Relaxed point defects in UBC (Cmcm)

Each is one defect in a periodic cell, named by the atoms that it adds and removes. Nearby atoms may have rearranged, and its site needn't be the most stable one. Unless it was free, the lattice is the bulk crystal's, which may come from another functional.

Cu in place of one U atom (B32C32CuU31, net moment 2 μB), relaxed in r2SCAN:
96
Lattice="-5.4961 6.008 -6.6413 -5.4961 6.008 6.6413 14.634 -0.0203 0" pbc="T T T"
B 7.229 5.538 -5.811
B -3.575 5.553 -5.811
B -0.009 5.57 -5.811
B 3.635 5.571 -5.811
U 9.147 4.319 -4.161
B -0.003 6.411 -4.151
B 3.656 6.412 -4.151
C -0.007 7.979 -4.155
C 3.657 7.979 -4.155
U -1.824 4.324 -4.142
U 1.818 4.325 -4.141
U 5.479 4.331 -4.149
B -3.605 6.408 -4.138
B 7.288 6.391 -4.148
C -7.295 7.981 -4.133
C -3.63 7.969 -4.061
U -5.482 7.674 -2.579
C -0.007 4.001 -2.455
C 3.645 4.002 -2.483
C 7.31 3.991 -2.491
C 10.971 3.983 -2.487
B -3.67 5.571 -2.5
B -0.008 5.573 -2.476
B 3.646 5.569 -2.483
B 7.313 5.558 -2.5
U 5.482 7.644 -2.494
U -1.822 7.662 -2.479
U 1.827 7.66 -2.49
C 1.866 1.961 -0.92
C -7.287 7.989 -0.859
C -3.689 7.99 -0.852
C -1.799 1.973 -0.848
C 5.489 1.971 -0.826
C 9.153 1.971 -0.826
U -1.832 4.347 -0.815
U 1.806 4.301 -0.808
U 5.478 4.319 -0.824
U 9.145 4.315 -0.835
B -3.674 6.425 -0.846
B 0.003 6.448 -0.831
B 3.658 6.408 -0.827
B 7.337 6.404 -0.848
C -0.001 8.011 -0.845
C 3.664 7.977 -0.828
U -7.32 10.332 -0.839
U -3.678 10.333 -0.84
U -0.017 10.339 -0.832
U 3.651 10.327 -0.82
U 3.614 1.638 0.83
U 7.317 1.647 0.83
U 11.003 1.636 0.83
Cu -0.521 2.241 0.83
C 3.642 3.988 0.83
C 7.315 3.995 0.83
C 10.961 3.991 0.83
C 0.012 4.126 0.83
B -3.675 5.583 0.83
B 3.636 5.56 0.83
B 7.324 5.563 0.83
B -0.018 5.658 0.83
U 5.5 7.64 0.83
U -5.492 7.661 0.83
U -1.846 7.669 0.83
U 1.827 7.665 0.83
C -9.144 10.005 0.83
C -5.499 10.009 0.83
C -1.857 10.012 0.83
C 1.805 9.994 0.83
U -1.832 4.347 2.475
U 1.806 4.301 2.469
U 5.478 4.319 2.484
U 9.145 4.315 2.495
B -3.674 6.425 2.506
B 0.003 6.448 2.491
B 3.658 6.408 2.487
B 7.337 6.404 2.509
C -7.287 7.989 2.519
C -3.689 7.99 2.512
C -0.001 8.011 2.505
C 3.664 7.977 2.489
C -0.007 4.001 4.115
C 3.645 4.002 4.143
C 10.971 3.983 4.147
B -0.008 5.573 4.137
B 3.646 5.569 4.144
U -1.822 7.662 4.139
C 7.31 3.991 4.151
B -3.67 5.571 4.16
B 7.313 5.558 4.161
U 5.482 7.644 4.154
U -5.482 7.674 4.24
U 1.827 7.66 4.151
B -3.605 6.408 5.798
B -0.003 6.411 5.812
B 3.656 6.412 5.812
B 7.288 6.391 5.809

Cu in place of one B atom (B31C32CuU32, net moment 0.4 μB), relaxed in r2SCAN:
96
Lattice="-5.4961 6.008 -6.6413 -5.4961 6.008 6.6413 14.634 -0.0203 0" pbc="T T T"
B -3.653 5.569 -5.81
B -0.008 5.58 -5.81
B 3.644 5.59 -5.81
B 7.294 5.569 -5.81
U -1.834 4.333 -4.161
U 1.823 4.339 -4.156
B -0.002 6.422 -4.181
B 3.655 6.426 -4.15
C -3.667 7.976 -4.152
C -0.007 7.992 -4.167
C 3.671 7.995 -4.156
U 5.478 4.346 -4.134
U 9.143 4.333 -4.144
B -3.646 6.411 -4.142
B 7.299 6.402 -4.135
C 7.309 7.964 -4.137
B -0.015 5.591 -2.553
C -3.663 4.012 -2.488
C -0.01 4.015 -2.513
C 3.641 4.019 -2.482
C 7.312 4.008 -2.471
B -3.648 5.579 -2.487
B 3.637 5.585 -2.484
B 7.303 5.572 -2.477
U -5.492 7.657 -2.479
U -1.842 7.676 -2.51
U 1.831 7.682 -2.517
U 5.478 7.651 -2.481
B 0.009 6.499 -1.037
C 0.001 8.044 -0.909
C 1.829 1.968 -0.827
C 5.49 1.984 -0.812
C 9.167 1.986 -0.823
C 12.805 1.956 -0.842
U -1.831 4.294 -0.847
U 1.813 4.297 -0.846
U 5.476 4.339 -0.819
U 9.151 4.333 -0.823
B -3.639 6.427 -0.827
B 3.643 6.422 -0.83
B 7.313 6.413 -0.823
C -3.652 7.996 -0.834
C 3.648 7.991 -0.834
C 7.312 7.979 -0.822
U -7.33 10.341 -0.818
U -3.673 10.347 -0.823
U 3.647 10.341 -0.835
U -0.018 10.354 -0.846
U 0 1.588 0.831
U 10.979 1.642 0.831
U 3.657 1.654 0.831
U 7.324 1.661 0.831
C -0.002 3.773 0.831
C -3.649 4.015 0.831
C 3.626 4.008 0.831
C 7.312 4.005 0.831
B -3.631 5.584 0.831
B 3.614 5.576 0.831
B 7.305 5.572 0.831
Cu -0.022 5.675 0.831
U -5.488 7.663 0.831
U -1.842 7.722 0.831
U 1.833 7.719 0.831
U 5.474 7.651 0.831
C -5.501 10.016 0.831
C -1.838 10.034 0.831
C 1.798 10.018 0.831
C 5.468 9.992 0.831
U -1.83 4.295 2.509
U 1.813 4.297 2.509
U 5.475 4.339 2.481
U 9.151 4.333 2.485
B -3.64 6.427 2.49
B 3.643 6.422 2.492
B 7.312 6.413 2.485
C -3.651 7.996 2.497
C 3.649 7.991 2.496
C 7.312 7.979 2.484
C 0.001 8.044 2.571
B 0.009 6.499 2.699
C 3.641 4.019 4.144
C 7.312 4.008 4.133
B -3.649 5.579 4.149
B 3.637 5.585 4.146
B 7.303 5.571 4.139
U -5.493 7.657 4.141
U 5.478 7.651 4.143
C -3.663 4.012 4.15
C -0.01 4.015 4.175
B -0.015 5.591 4.216
U -1.842 7.676 4.172
U 1.831 7.682 4.179
B -3.646 6.411 5.804
B -0.002 6.422 5.843
B 3.655 6.426 5.813
B 7.3 6.402 5.798

Cu in place of one C atom (B32C31CuU32, net moment 1.8 μB), relaxed in r2SCAN:
96
Lattice="-5.4961 6.008 -6.6413 -5.4961 6.008 6.6413 14.634 -0.0203 0" pbc="T T T"
B 7.235 5.537 -5.811
B -3.599 5.551 -5.811
B -0.011 5.585 -5.811
B 3.65 5.581 -5.811
U 1.822 4.345 -4.155
U 9.135 4.332 -4.161
B -0.003 6.427 -4.154
B 3.657 6.422 -4.155
C -3.656 7.985 -4.159
C -0.004 7.994 -4.155
C 3.654 7.99 -4.153
U -1.825 4.337 -4.147
U 5.472 4.326 -4.144
B -3.613 6.416 -4.135
B 7.252 6.398 -4.129
C 7.299 7.966 -4.15
C -0.004 4.022 -2.494
C 3.673 4.008 -2.492
C 7.303 3.997 -2.478
C 10.94 3.995 -2.494
B -3.677 5.588 -2.494
B -0.013 5.588 -2.49
B 3.67 5.584 -2.495
B 7.292 5.565 -2.484
U -5.498 7.679 -2.531
U -1.834 7.66 -2.487
U 1.822 7.663 -2.489
U 5.474 7.656 -2.486
U -1.913 4.372 -0.885
U 1.901 4.374 -0.895
C -0.011 8.017 -0.858
C 1.84 1.977 -0.822
C 5.492 1.986 -0.826
C 9.15 1.982 -0.828
C 12.795 1.958 -0.831
U 5.491 4.333 -0.824
U 9.131 4.331 -0.833
B -3.691 6.441 -0.837
B -0.01 6.45 -0.825
B 3.674 6.425 -0.831
B 7.314 6.415 -0.834
C -7.313 8.002 -0.84
C -3.675 8.007 -0.841
C 3.658 7.992 -0.827
U -7.321 10.345 -0.834
U -0.024 10.334 -0.837
U 3.639 10.34 -0.82
U -3.674 10.353 -0.826
U -0.004 1.311 0.83
U 3.652 1.666 0.83
U 7.319 1.653 0.83
U 10.981 1.659 0.83
Cu 0.006 3.766 0.83
C -3.686 4.031 0.83
C 3.658 4.013 0.83
C 7.315 4.007 0.83
B -3.701 5.599 0.83
B 3.671 5.582 0.83
B 7.309 5.577 0.83
B -0.023 5.765 0.83
U -5.498 7.678 0.83
U -1.848 7.675 0.83
U 1.82 7.665 0.83
U 5.489 7.657 0.83
C -9.128 10.002 0.83
C -5.503 10.023 0.83
C -1.852 10.019 0.83
C 1.772 9.987 0.83
U 5.491 4.333 2.485
U 9.131 4.331 2.493
U -1.913 4.372 2.545
B -3.691 6.441 2.497
B -0.01 6.45 2.485
B 3.674 6.425 2.491
B 7.314 6.415 2.494
C -7.313 8.002 2.501
C -3.675 8.007 2.501
C -0.011 8.017 2.518
C 3.658 7.992 2.487
U 1.901 4.374 2.555
C 7.303 3.997 4.138
B -0.013 5.588 4.15
B 7.292 5.565 4.144
U -1.834 7.66 4.147
U 1.822 7.663 4.149
U 5.474 7.656 4.147
C -0.004 4.022 4.154
C 3.673 4.008 4.152
C 10.94 3.995 4.154
B -3.677 5.588 4.154
B 3.67 5.584 4.156
U -5.498 7.679 4.191
B -3.613 6.416 5.795
B -0.003 6.427 5.814
B 3.657 6.422 5.816
B 7.252 6.398 5.789
